Relaxed crystal structures

BeGa23Nb5PO48 (Cm), relaxed in r2SCAN:
{"group": "Cm", "cell": {"a": 12.283, "b": 8.997, "c": 19.162, "beta": 124.7}, "sites": [["P", "2a", 0.0007, 0, 0.0022], ["Nb", "4b", 0.001, 0.3472, 0.004], ["Nb", "2a", -0.0035, 0, 0.4975], ["Nb", "4b", -0.0025, 0.3566, 0.4982], ["Be", "2a", 0.9679, 0.5, 0.148], ["Ga", "4b", 0.2667, 0.1623, 0.1755], ["Ga", "2a", 0.2682, 0.5, 0.1858], ["Ga", "4b", 0.9626, 0.1703, 0.1404], ["Ga", "4b", 0.7441, 0.1658, 0.8249], ["Ga", "2a", 0.732, 0.5, 0.815], ["Ga", "4b", 0.0379, 0.1628, 0.8637], ["Ga", "2a", 0.0367, 0.5, 0.8531], ["Ga", "4b", 0.2595, 0.1686, 0.6859], ["Ga", "2a", 0.2665, 0.5, 0.6898], ["Ga", "4b", 0.9625, 0.1667, 0.6456], ["Ga", "2a", 0.9654, 0.5, 0.6536], ["Ga", "4b", 0.7335, 0.168, 0.3074], ["Ga", "2a", 0.7335, 0.5, 0.3082], ["Ga", "4b", 0.0397, 0.1664, 0.355], ["Ga", "2a", 0.036, 0.5, 0.345], ["O", "2a", 0.1529, 0, 0.097], ["O", "4b", 0.1768, 0.3329, 0.1086], ["O", "2a", 0.8958, 0, 0.1555], ["O", "4b", 0.9009, 0.3454, 0.1533], ["O", "4b", 0.146, 0.1655, 0.222], ["O", "2a", 0.141, 0.5, 0.2234], ["O", "4b", 0.9473, 0.1436, 0.0374], ["O", "2a", 0.9486, 0.5, 0.0572], ["O", "2a", 0.846, 0, 0.9041], ["O", "4b", 0.8312, 0.3372, 0.8918], ["O", "2a", 0.1084, 0, 0.8473], ["O", "4b", 0.1119, 0.3276, 0.851], ["O", "4b", 0.8563, 0.1653, 0.7781], ["O", "2a", 0.8546, 0.5, 0.773], ["O", "4b", 0.0513, 0.1434, 0.9648], ["O", "2a", 0.067, 0.5, 0.9576], ["O", "2a", 0.1689, 0, 0.6126], ["O", "4b", 0.1687, 0.3373, 0.6163], ["O", "2a", 0.8964, 0, 0.6626], ["O", "4b", 0.8969, 0.3302, 0.6656], ["O", "4b", 0.1451, 0.1666, 0.7314], ["O", "2a", 0.1488, 0.5, 0.7415], ["O", "4b", 0.9396, 0.1622, 0.5424], ["O", "2a", 0.9264, 0.5, 0.5472], ["O", "2a", 0.8311, 0, 0.3857], ["O", "4b", 0.8305, 0.335, 0.3828], ["O", "2a", 0.1077, 0, 0.3396], ["O", "4b", 0.108, 0.3298, 0.3378], ["O", "4b", 0.8578, 0.1675, 0.2689], ["O", "2a", 0.8522, 0.5, 0.2609], ["O", "4b", 0.0616, 0.1621, 0.4584], ["O", "2a", 0.0713, 0.5, 0.4513]]}

BeGa23Nb5PO48 (Cm), relaxed in r2SCANh:
{"group": "Cm", "cell": {"a": 12.24, "b": 8.974, "c": 19.1, "beta": 124.67}, "sites": [["P", "2a", 0.0005, 0, 0.0021], ["Nb", "4b", 0.0009, 0.3476, 0.004], ["Nb", "2a", -0.0036, 0, 0.4975], ["Nb", "4b", -0.0024, 0.3576, 0.4982], ["Be", "2a", 0.9677, 0.5, 0.1481], ["Ga", "4b", 0.2662, 0.1622, 0.1755], ["Ga", "2a", 0.2679, 0.5, 0.1859], ["Ga", "4b", 0.9624, 0.1702, 0.1404], ["Ga", "4b", 0.7442, 0.1657, 0.825], ["Ga", "2a", 0.7321, 0.5, 0.8149], ["Ga", "4b", 0.0381, 0.1627, 0.8637], ["Ga", "2a", 0.0367, 0.5, 0.853], ["Ga", "4b", 0.2595, 0.1686, 0.6858], ["Ga", "2a", 0.2668, 0.5, 0.6899], ["Ga", "4b", 0.9626, 0.1668, 0.6456], ["Ga", "2a", 0.9656, 0.5, 0.6538], ["Ga", "4b", 0.7335, 0.1681, 0.3075], ["Ga", "2a", 0.7333, 0.5, 0.3082], ["Ga", "4b", 0.0393, 0.1665, 0.355], ["Ga", "2a", 0.0356, 0.5, 0.3446], ["O", "2a", 0.1525, 0, 0.0968], ["O", "4b", 0.1765, 0.3329, 0.1087], ["O", "2a", 0.8957, 0, 0.1556], ["O", "4b", 0.9007, 0.3451, 0.1533], ["O", "4b", 0.1457, 0.1654, 0.2219], ["O", "2a", 0.141, 0.5, 0.2236], ["O", "4b", 0.9473, 0.1434, 0.0375], ["O", "2a", 0.9481, 0.5, 0.057], ["O", "2a", 0.8462, 0, 0.9043], ["O", "4b", 0.8314, 0.3372, 0.8917], ["O", "2a", 0.1083, 0, 0.8471], ["O", "4b", 0.1118, 0.3276, 0.8509], ["O", "4b", 0.8564, 0.1651, 0.7782], ["O", "2a", 0.8547, 0.5, 0.7729], ["O", "4b", 0.051, 0.1431, 0.9647], ["O", "2a", 0.067, 0.5, 0.9575], ["O", "2a", 0.1689, 0, 0.6126], ["O", "4b", 0.1688, 0.3375, 0.6165], ["O", "2a", 0.8967, 0, 0.6626], ["O", "4b", 0.8971, 0.3301, 0.6657], ["O", "4b", 0.1452, 0.1666, 0.7313], ["O", "2a", 0.1488, 0.5, 0.7417], ["O", "4b", 0.94, 0.1621, 0.5424], ["O", "2a", 0.9263, 0.5, 0.5474], ["O", "2a", 0.8311, 0, 0.3857], ["O", "4b", 0.8304, 0.3352, 0.3827], ["O", "2a", 0.1073, 0, 0.3396], ["O", "4b", 0.1076, 0.3297, 0.3375], ["O", "4b", 0.8575, 0.1674, 0.2689], ["O", "2a", 0.8519, 0.5, 0.2608], ["O", "4b", 0.0609, 0.162, 0.4584], ["O", "2a", 0.0713, 0.5, 0.451]]}
